Relaxed surfaces of Nb3N2 (R-3c)

Miller indices refer to the conventional cell with roughly a = 5.3 Å, c = 15.6 Å. A slab's termination, or an adsorbate's site, needn't be the most stable one. Unless it was free, the lattice is the bulk crystal's, which may come from another functional.

A (01-12) slab (12 N and 18 Nb atoms), relaxed in r2SCAN:
30
Lattice="5.2586 0 0 0 6.0127 0 0 0 25.207" pbc="T T F"
Nb 3.65 1.749 7.592
Nb 4.238 4.756 7.592
N 0.075 2.907 7.891
N 2.554 5.914 7.891
Nb 0.932 1.052 8.677
Nb 1.697 4.058 8.677
N 2.632 2.259 9.354
N 5.256 5.266 9.354
Nb 3.484 0.308 9.963
Nb 4.404 3.315 9.963
Nb 1.772 2.528 11.293
Nb 0.857 5.534 11.293
N 2.627 0.564 11.914
N 0.002 3.57 11.914
Nb 4.323 1.767 12.604
Nb 3.565 4.773 12.604
N 2.627 2.971 13.293
N 0.002 5.977 13.293
Nb 1.772 1.006 13.914
Nb 0.857 4.012 13.914
Nb 4.404 0.22 15.244
Nb 3.484 3.226 15.244
N 2.632 1.275 15.853
N 5.256 4.281 15.853
Nb 0.932 2.482 16.53
Nb 1.697 5.489 16.53
N 0.075 0.627 17.316
N 2.554 3.633 17.316
Nb 3.65 1.785 17.615
Nb 4.238 4.791 17.615

A (11-23) slab (20 N and 30 Nb atoms), relaxed in r2SCAN:
50
Lattice="6.0127 0 0 2.2995 8.8131 0 0 0 26.42" pbc="T T F"
N 1.553 5.875 7.59
Nb 5.782 6.365 8.333
N 2.924 2.408 8.362
N 4.543 8.171 8.386
Nb 4.819 3.385 8.534
Nb 4.06 0.47 8.575
Nb 1.818 4.213 8.717
Nb 2.686 7.136 8.66
Nb 1.16 1.244 8.805
N 5.91 4.755 9.679
N 5.319 1.758 9.757
Nb 3.309 2.284 10.637
Nb 4.06 5.256 10.664
Nb 4.837 8.156 10.652
N 2.863 7.093 10.798
N 2.265 4.129 10.887
Nb 5.562 0.117 11.086
Nb 6.336 3.103 11.051
Nb 7.067 5.974 11.057
N 3.578 0.635 12.006
N 5.266 6.464 12.08
Nb 1.771 1.148 13.026
Nb 2.508 4.02 13.031
Nb 3.333 6.981 12.977
N 6.569 2.995 13.169
N 5.984 0.005 13.251
Nb 4.77 1.852 13.394
Nb 5.507 4.832 13.443
Nb 6.332 7.793 13.389
N 3.574 5.349 14.34
N 2.963 2.365 14.414
Nb 0.979 2.882 15.334
Nb 1.773 5.839 15.363
Nb 2.504 8.71 15.369
N 6.575 7.684 15.533
N 5.977 4.72 15.622
Nb 3.232 0.716 15.783
Nb 4.003 3.657 15.768
Nb 4.78 6.557 15.756
N 1.222 1.242 16.663
N 2.93 7.058 16.741
Nb 5.381 1.756 17.615
Nb 7.022 7.6 17.703
Nb 2.481 2.53 17.845
Nb 6.154 4.677 17.76
Nb 4.021 8.428 17.886
N 4.297 3.642 18.034
N 3.617 0.592 18.058
Nb 3.058 5.448 18.087
N 7.287 5.938 18.83

A (10-14) slab (16 N and 24 Nb atoms), relaxed in r2SCAN with the first 14 atoms held:
40
Lattice="5.2586 0 0 0 7.9878 0 0 0 25.6501" pbc="T T F"
Nb 3.487 0.197 11.314
Nb 1.771 4.191 11.314
N 2.629 2.155 11.409
N 2.629 6.149 11.409
N 0 3.435 12.248
N 0 7.429 12.248
Nb 0.858 1.399 12.342
Nb 4.401 5.393 12.342
Nb 3.543 2.529 13.308
Nb 1.716 6.523 13.308
Nb 0.858 3.659 14.273
Nb 4.401 7.653 14.273
N 0 1.623 14.368
N 0 5.617 14.368
Nb 3.576 3.461 7.63
Nb 1.682 7.455 7.63
N 0.018 2.673 8.327
N 5.241 6.667 8.327
Nb 4.482 0.724 8.483
Nb 0.776 4.718 8.483
Nb 1.733 1.927 9.34
N 2.604 3.973 9.34
Nb 3.526 5.921 9.34
N 2.655 7.967 9.34
Nb 4.326 3.08 10.376
Nb 0.932 7.074 10.376
N 2.65 2.895 15.184
N 2.608 6.889 15.184
Nb 1.774 0.85 15.283
Nb 3.485 4.844 15.283
Nb 4.387 1.986 16.294
Nb 0.872 5.98 16.294
Nb 1.879 3.199 17.158
Nb 3.379 7.193 17.158
N 2.615 1.136 17.37
N 2.644 5.13 17.37
Nb 0.736 0.484 17.966
Nb 4.523 4.477 17.966
N 0.139 2.594 18.139
N 5.12 6.588 18.139

A (10-11) slab (12 N and 18 Nb atoms), relaxed in r2SCAN:
30
Lattice="5.2586 0 0 -2.6293 5.4074 0 0 0 27.2258" pbc="T T F"
Nb 3.576 2.654 7.677
N 0.074 1.754 7.803
Nb 1.56 0.386 8.289
N 2.607 4.35 8.454
Nb 0.875 3.287 8.939
Nb 4.39 0.761 9.533
N -0.004 5.035 9.938
Nb -1.707 3.687 10.332
N -0.006 2.372 10.745
Nb 1.765 1.238 11.063
Nb 0.849 4.144 11.773
N 2.629 2.998 12.133
Nb 4.342 1.66 12.527
N 2.625 0.335 12.905
Nb -1.763 4.598 13.281
Nb 1.763 2.088 13.945
N 0.005 0.944 14.321
Nb 0.917 5.026 14.699
N 2.629 3.688 15.093
Nb -0.849 2.542 15.453
Nb 0.865 0.04 16.163
N 0.006 4.314 16.48
Nb 1.707 2.999 16.894
N 0.004 1.651 17.288
Nb 3.498 0.518 17.693
Nb -0.875 3.398 18.286
N 2.652 2.336 18.771
Nb 1.07 0.893 18.937
N -0.074 4.932 19.422
Nb 1.682 4.032 19.549

A (11-20) slab (16 N and 24 Nb atoms), relaxed in r2SCAN:
40
Lattice="6.0127 0 0 1.4137 7.8617 0 0 0 24.4947" pbc="T T F"
Nb 4.067 5.896 7.582
Nb 1.089 0.701 7.728
Nb 5.631 3.23 7.728
N 5.11 1.251 8.228
N 1.609 2.68 8.228
N 5.883 5.235 8.246
N 2.25 6.558 8.246
Nb 1.807 4.645 9.095
Nb 6.327 7.148 9.095
Nb 3.36 1.965 9.188
Nb 0.353 1.965 10.07
Nb 4.816 4.604 10.07
Nb 3.317 7.189 10.07
N 2.182 1.259 10.947
N 4.538 2.672 10.947
N 2.857 5.182 10.918
N 5.276 6.61 10.918
Nb 4.117 0.68 11.781
Nb 2.603 3.251 11.781
Nb 1.06 5.896 11.822
Nb 1.11 0.68 12.713
Nb 5.609 3.251 12.713
Nb 4.067 5.896 12.673
N 5.188 1.259 13.548
N 1.531 2.672 13.548
N 5.864 5.182 13.576
N 2.27 6.61 13.576
Nb 3.36 1.965 14.425
Nb 1.81 4.604 14.425
Nb 6.323 7.189 14.425
Nb 0.353 1.965 15.306
Nb 4.813 4.645 15.399
Nb 3.32 7.148 15.399
N 2.877 5.235 16.249
N 5.257 6.558 16.249
N 2.104 1.251 16.267
N 4.616 2.68 16.267
Nb 4.095 0.701 16.767
Nb 2.624 3.23 16.767
Nb 1.06 5.896 16.912

A (11-26) slab (24 N and 36 Nb atoms), relaxed in r2SCAN:
60
Lattice="7.9878 0 0 -3.4618 8.4246 0 0 0 24.6563" pbc="T T F"
N 5.592 0.736 7.534
Nb 3.5 1.456 7.542
N 1.591 0.714 7.637
N 3.634 6.405 7.589
Nb 2.994 4.38 7.667
Nb 1.485 7.128 7.656
N -0.424 6.364 7.827
Nb 4.277 8.375 8.078
Nb 6.315 2.614 8.164
Nb 5.596 5.662 8.158
Nb 1.347 2.187 9.24
Nb 0.273 4.961 9.252
Nb -0.966 7.843 9.257
N 2.195 4.136 9.536
N 6.196 4.206 9.535
N 3.4 1.415 9.627
N 7.379 1.428 9.611
Nb 5.338 0.549 9.813
Nb 3.101 6.187 9.847
Nb 4.226 3.371 9.893
Nb 0.187 0.093 11.099
Nb -0.941 2.942 11.085
Nb -2.048 5.687 11.106
N -1.301 7.683 11.348
N 2.675 7.67 11.326
N 0.008 4.91 11.46
N 3.991 4.924 11.469
Nb 3.04 1.215 11.741
Nb 1.967 4.094 11.7
Nb 0.729 6.901 11.737
Nb 5.925 0.757 12.92
Nb 3.614 6.442 12.915
Nb 4.687 3.564 12.957
N 2.663 2.734 13.187
N 6.647 2.748 13.196
N 0.517 8.412 13.331
N 4.494 8.399 13.308
Nb 0.714 1.971 13.55
Nb -0.393 4.716 13.571
Nb -1.521 7.565 13.558
Nb 3.553 1.471 14.809
Nb 2.428 4.287 14.764
Nb 1.316 7.109 14.844
N -0.725 6.23 15.045
N 3.254 6.243 15.029
N 0.458 3.452 15.122
N 4.459 3.522 15.12
Nb 6.381 2.697 15.404
Nb 5.307 5.471 15.416
Nb 4.158 8.239 15.4
Nb 1.058 1.996 16.498
Nb 0.34 5.044 16.492
Nb -1.084 7.708 16.578
N 7.079 1.294 16.829
Nb 5.169 0.53 17
Nb 3.66 3.278 16.989
N 5.063 6.944 17.019
N 3.02 1.253 17.067
Nb 3.154 6.202 17.114
N 1.062 6.922 17.122

A (20-25) slab (24 N and 36 Nb atoms), relaxed in r2SCAN with the first 24 atoms held:
60
Lattice="5.2586 0 0 -2.6293 12.8589 0 0 0 26.4468" pbc="T T F"
Nb 0.913 5.83 11.066
N 2.629 10.842 11.162
Nb 1.771 2.82 11.347
Nb -1.771 12.726 11.705
N 2.629 4.705 11.889
Nb -0.913 9.717 11.985
N 0 1.87 12.081
Nb 3.487 6.707 12.266
Nb 4.401 3.754 12.624
N 2.629 8.591 12.808
Nb 3.543 0.745 12.904
N 0 5.757 13
Nb 1.771 10.594 13.185
Nb 0.858 7.641 13.543
N 2.629 12.478 13.727
Nb 1.716 4.631 13.823
N 0 9.644 13.919
Nb 0.858 1.622 14.104
Nb -0.858 11.528 14.462
N 0 3.506 14.646
Nb -1.716 8.518 14.742
N 2.629 0.671 14.838
Nb -0.858 5.509 15.023
Nb 3.487 2.556 15.381
Nb 3.627 3.024 7.61
Nb 4.302 0.032 8.004
N 0.017 1.94 8.097
N -0.085 12.091 8.414
Nb 1.688 6.784 8.486
Nb 0.784 3.957 8.704
Nb 1.739 1.06 8.957
N -0.022 5.903 9.005
N 2.601 3.04 9.377
Nb -1.57 10.946 9.352
Nb -0.793 7.854 9.599
Nb 3.528 4.934 9.826
N 0.024 9.721 10.009
Nb 4.32 1.897 10.145
N 2.651 6.937 10.279
Nb 0.855 11.764 10.396
Nb 1.753 8.824 10.761
N 2.619 0.805 10.991
N -0.021 7.428 15.569
N 2.6 4.577 15.717
Nb 1.755 12.386 15.69
Nb 0.825 9.489 15.939
Nb 1.734 6.489 16.323
Nb 0.888 3.404 16.592
N 0.013 11.319 16.553
N 2.566 8.63 16.736
Nb 1.876 0.497 16.818
Nb -1.82 10.536 17.033
Nb -1.106 7.305 17.361
N 2.655 2.303 17.462
N -2.489 12.502 17.645
Nb 3.399 4.306 17.697
Nb 4.534 1.519 17.901
N 2.641 6.134 18.292
N -0.127 3.504 18.514
Nb 0.818 5.358 18.642

A (01-15) slab (16 N and 24 Nb atoms), relaxed in r2SCAN:
40
Lattice="5.2586 0 0 2.6293 9.1948 0 0 0 24.6697" pbc="T T F"
Nb 4.546 0.218 7.673
N 5.037 2.209 7.697
N 5.335 5.901 7.979
Nb 6.055 3.98 8.056
Nb 4.453 7.763 8.316
Nb 3.464 2.783 8.869
N 2.594 4.693 8.913
Nb 7.007 6.593 9.104
N 2.695 8.529 9.322
Nb 0.854 1.392 9.545
Nb 4.382 5.342 9.901
N 5.269 7.388 10.255
Nb 3.539 0.114 10.408
N 2.623 2.034 10.601
Nb 1.734 4.063 10.869
Nb 3.499 8.11 11.264
N 5.261 0.933 11.55
Nb 4.353 2.836 11.715
N 5.247 4.777 11.8
Nb 6.109 6.781 12.139
Nb 1.779 1.6 12.531
N 2.641 3.605 12.87
Nb 3.535 5.546 12.955
N 2.626 7.449 13.12
Nb 4.388 0.272 13.406
Nb 6.154 4.319 13.801
N 5.265 6.347 14.069
Nb 4.349 8.268 14.262
N 2.619 0.993 14.414
Nb 3.506 3.039 14.768
Nb 7.034 6.99 15.125
N 7.822 9.047 15.348
Nb 0.88 1.789 15.566
N 5.293 3.688 15.756
Nb 4.424 5.599 15.8
Nb 3.435 0.619 16.354
Nb 1.833 4.401 16.614
N 2.553 2.48 16.691
N 2.85 6.173 16.973
Nb 3.342 8.163 16.997

A (20-25) slab (48 N and 72 Nb atoms), relaxed in r2SCAN:
120
Lattice="5.2586 0 0 0 25.7177 0 0 0 26.1663" pbc="T T F"
Nb 3.462 1.254 7.709
N 2.455 3.024 7.912
N 5.057 16.222 8.03
Nb 4.316 24.088 7.977
N 0.02 0.24 8.054
N 3.036 13.368 8.143
Nb 1.056 8.003 8.218
Nb 3.674 21.106 8.3
Nb 1.833 4.961 8.533
Nb 4.415 18.029 8.568
Nb 0.744 2.124 8.734
N 2.708 6.918 8.708
Nb 3.507 15.183 8.718
N 0.064 19.927 8.778
N 5.246 4.186 9.01
Nb 4.194 12.054 9.001
N 2.592 17.138 9.037
Nb 1.798 24.992 8.968
Nb 3.462 8.951 9.297
Nb 0.805 21.93 9.323
Nb 4.439 6.026 9.564
Nb 1.764 18.963 9.645
N 2.677 10.892 9.678
Nb 0.85 16.052 9.817
N 0.008 23.838 9.815
Nb 3.508 3.13 9.851
N 0.021 8.074 9.977
Nb 1.821 12.952 10.016
N 2.604 21.007 10.051
Nb 4.43 0.092 10.223
Nb 0.924 9.977 10.411
N 2.598 14.87 10.646
Nb 3.477 22.885 10.591
N 5.241 1.993 10.732
Nb 1.723 6.955 10.759
N 0.053 11.999 10.804
Nb 4.305 19.891 10.84
N 2.603 24.885 10.928
Nb 0.849 3.998 11.108
Nb 3.448 16.902 11.122
Nb 4.409 13.903 11.351
Nb 1.772 1.048 11.469
N 5.24 5.871 11.588
Nb 3.599 10.906 11.659
N 2.598 18.776 11.668
N 2.644 3.039 11.797
N 0.005 15.91 11.766
Nb 0.881 23.768 11.772
Nb 4.421 7.904 11.949
Nb 1.73 20.783 12.038
Nb 3.478 4.933 12.341
Nb 0.83 17.811 12.376
N 0.055 9.782 12.452
Nb 4.351 1.938 12.649
Nb 1.73 14.789 12.563
N 2.61 22.651 12.601
N 2.648 6.95 12.679
Nb 0.892 11.795 12.802
N 5.24 19.824 12.771
Nb 3.454 24.652 12.951
Nb 1.805 8.84 13.215
N 0.018 13.668 13.395
Nb 4.366 21.696 13.364
N 2.611 0.824 13.487
Nb 0.908 5.836 13.517
N 2.648 10.841 13.565
Nb 3.529 18.702 13.604
N 5.204 23.709 13.714
Nb 1.78 2.84 13.826
Nb 4.428 15.68 13.79
Nb 3.529 12.708 14.128
Nb 0.837 25.587 14.217
N 2.614 4.734 14.37
Nb 4.378 9.723 14.394
N 5.254 17.581 14.401
N 2.66 14.715 14.498
Nb 1.66 22.585 14.507
N 0.019 1.903 14.578
Nb 3.486 6.726 14.698
Nb 0.85 19.588 14.815
Nb 1.81 16.59 15.045
Nb 4.41 3.776 15.058
N 2.656 8.606 15.238
Nb 0.953 13.6 15.326
Nb 3.536 0.819 15.407
N 0.018 5.781 15.434
N 5.205 21.492 15.362
N 2.661 18.621 15.52
Nb 1.781 10.606 15.576
Nb 4.335 23.514 15.756
Nb 0.828 7.681 15.943
N 2.654 12.484 16.115
Nb 3.438 20.539 16.15
N 5.238 25.417 16.189
Nb 1.75 4.644 16.316
Nb 4.408 17.439 16.349
N 5.25 9.653 16.351
Nb 3.495 14.528 16.521
N 2.582 22.599 16.488
Nb 0.819 1.747 16.602
Nb 4.454 11.561 16.844
Nb 1.797 24.54 16.87
N 2.667 16.353 17.13
N 0.013 3.588 17.156
Nb 3.461 8.499 17.199
Nb 1.065 21.437 17.165
Nb 4.515 5.65 17.432
N 5.195 13.565 17.389
Nb 1.751 18.308 17.448
N 2.551 0.856 17.458
Nb 3.426 2.813 17.633
Nb 0.843 15.462 17.598
Nb 1.584 12.385 17.866
Nb 4.202 25.488 17.948
N 2.223 20.123 18.023
N 5.238 7.534 18.112
N 0.202 17.269 18.136
Nb 0.942 9.403 18.189
N 2.803 4.749 18.255
Nb 1.797 6.519 18.457
